Relaxed structures from a DFT study of CH2 adsorbed on N/Ti-terminated TiN(100)

They can include metastable forms and reference structures, such as a clean host or a free molecule. Learned potentials proposed many of the starting structures, and made any amorphous part.

A slab (CH2N48Ti48), relaxed in rev-vdW-DF2 with the first 48 atoms held:
99
Lattice="10.7848 0 0 -4.148 9.9552 0 0 0 22.5" pbc="T T F"
N 0.01 0 6
Ti 2.084 0.415 6
N 4.158 0.83 6
Ti 6.232 1.244 6
N 8.306 1.659 6
Ti -0.405 2.074 6
N 1.669 2.489 6
Ti 3.743 2.904 6
N 5.817 3.318 6
Ti 7.891 3.733 6
N -0.82 4.148 6
Ti 1.254 4.563 6
N 3.328 4.978 6
Ti 5.402 5.392 6
N 7.476 5.807 6
Ti -1.234 6.222 6
N 0.84 6.637 6
Ti 2.914 7.052 6
N 4.988 7.466 6
Ti 7.062 7.881 6
N -1.649 8.296 6
Ti 0.425 8.711 6
N 2.499 9.126 6
Ti 4.573 9.54 6
Ti 0.01 0 8.115
N 2.084 0.415 8.115
Ti 4.158 0.83 8.115
N 6.232 1.244 8.115
Ti 8.306 1.659 8.115
N -0.405 2.074 8.115
Ti 1.669 2.489 8.115
N 3.743 2.904 8.115
Ti 5.817 3.318 8.115
N 7.891 3.733 8.115
Ti -0.82 4.148 8.115
N 1.254 4.563 8.115
Ti 3.328 4.978 8.115
N 5.402 5.392 8.115
Ti 7.476 5.807 8.115
N -1.234 6.222 8.115
Ti 0.84 6.637 8.115
N 2.914 7.052 8.115
Ti 4.988 7.466 8.115
N 7.062 7.881 8.115
Ti -1.649 8.296 8.115
N 0.425 8.711 8.115
Ti 2.499 9.126 8.115
N 4.573 9.54 8.115
N 0.009 -0.001 10.236
Ti 2.082 0.411 10.23
N 4.16 0.83 10.238
Ti 6.231 1.24 10.21
N 8.305 1.657 10.239
Ti -0.4 2.071 10.222
N 1.671 2.492 10.238
Ti 3.742 2.899 10.21
N 5.817 3.318 10.239
Ti 7.893 3.743 10.22
N -0.817 4.147 10.238
Ti 1.254 4.563 10.214
N 3.327 4.977 10.241
Ti 5.401 5.411 10.227
N 7.476 5.808 10.238
Ti -1.243 6.226 10.227
N 0.839 6.636 10.24
Ti 2.915 7.054 10.203
Ti 7.043 7.875 10.231
N -1.656 8.295 10.242
Ti 0.418 8.712 10.229
N 2.497 9.126 10.242
Ti 4.58 9.52 10.223
N 4.987 7.467 10.263
Ti 0.003 0.097 12.222
Ti 4.165 0.843 12.233
Ti 8.29 1.67 12.228
Ti 1.683 2.499 12.231
Ti 5.807 3.31 12.227
Ti -0.803 4.137 12.232
Ti 3.327 4.966 12.231
Ti 7.505 5.718 12.227
Ti 0.847 6.625 12.232
Ti -1.563 8.319 12.23
Ti 2.484 9.134 12.235
Ti 4.913 7.454 12.333
N 2.082 0.412 12.397
N 6.231 1.245 12.381
N -0.404 2.086 12.395
N 3.744 2.905 12.383
N 7.892 3.723 12.395
N 1.257 4.564 12.384
N 5.405 5.376 12.364
N -1.237 6.227 12.393
N 2.911 7.049 12.393
N 7.082 7.886 12.446
N 0.437 8.713 12.401
N 4.574 9.555 12.371
C 6.51 7.718 13.78
H 6.884 6.831 14.348
H 6.601 8.605 14.443

A slab (CH2N48Ti48), relaxed in rev-vdW-DF2 with the first 48 atoms held:
99
Lattice="10.7848 0 0 -4.148 9.9552 0 0 0 22.5" pbc="T T F"
N 0.01 0 6
Ti 2.084 0.415 6
N 4.158 0.83 6
Ti 6.232 1.244 6
N 8.306 1.659 6
Ti -0.405 2.074 6
N 1.669 2.489 6
Ti 3.743 2.904 6
N 5.817 3.318 6
Ti 7.891 3.733 6
N -0.82 4.148 6
Ti 1.254 4.563 6
N 3.328 4.978 6
Ti 5.402 5.392 6
N 7.476 5.807 6
Ti -1.234 6.222 6
N 0.84 6.637 6
Ti 2.914 7.052 6
N 4.988 7.466 6
Ti 7.062 7.881 6
N -1.649 8.296 6
Ti 0.425 8.711 6
N 2.499 9.126 6
Ti 4.573 9.54 6
Ti 0.01 0 8.115
N 2.084 0.415 8.115
Ti 4.158 0.83 8.115
N 6.232 1.244 8.115
Ti 8.306 1.659 8.115
N -0.405 2.074 8.115
Ti 1.669 2.489 8.115
N 3.743 2.904 8.115
Ti 5.817 3.318 8.115
N 7.891 3.733 8.115
Ti -0.82 4.148 8.115
N 1.254 4.563 8.115
Ti 3.328 4.978 8.115
N 5.402 5.392 8.115
Ti 7.476 5.807 8.115
N -1.234 6.222 8.115
Ti 0.84 6.637 8.115
N 2.914 7.052 8.115
Ti 4.988 7.466 8.115
N 7.062 7.881 8.115
Ti -1.649 8.296 8.115
N 0.425 8.711 8.115
Ti 2.499 9.126 8.115
N 4.573 9.54 8.115
N 0.006 0.003 10.24
Ti 2.075 0.402 10.218
N 4.156 0.823 10.241
Ti 6.227 1.281 10.227
N 8.293 1.668 10.248
Ti -0.429 2.066 10.218
N 1.664 2.485 10.241
Ti 3.763 2.934 10.214
Ti 7.856 3.723 10.227
N -0.82 4.148 10.248
Ti 1.289 4.573 10.228
Ti 5.383 5.362 10.214
N 7.482 5.811 10.241
Ti -1.211 6.23 10.217
N 0.852 6.628 10.249
Ti 2.918 7.015 10.228
N 4.989 7.473 10.241
Ti 7.07 7.894 10.218
N -1.645 8.293 10.24
Ti 0.426 8.686 10.218
N 2.499 9.126 10.248
Ti 4.571 9.565 10.218
N 5.809 3.324 10.285
N 3.336 4.972 10.286
Ti 0.003 0.005 12.235
Ti 4.151 0.81 12.223
Ti 8.285 1.673 12.249
Ti 1.655 2.474 12.224
N 3.68 2.809 12.246
Ti -0.819 4.148 12.232
N 5.465 5.487 12.246
Ti 7.491 5.821 12.223
Ti 0.859 6.624 12.249
Ti 4.995 7.486 12.223
Ti -1.644 8.292 12.235
Ti 2.499 9.125 12.232
N 2.077 0.405 12.379
N 6.215 1.252 12.394
N -0.415 2.08 12.384
N 7.877 3.745 12.394
N 1.268 4.551 12.395
N -1.224 6.216 12.384
N 2.93 7.044 12.394
N 7.068 7.891 12.379
N 0.434 8.703 12.384
N 4.563 9.548 12.384
Ti 5.757 3.358 12.474
Ti 3.385 4.939 12.47
C 4.576 4.146 14.132
H 4.055 3.381 14.735
H 5.082 4.92 14.736
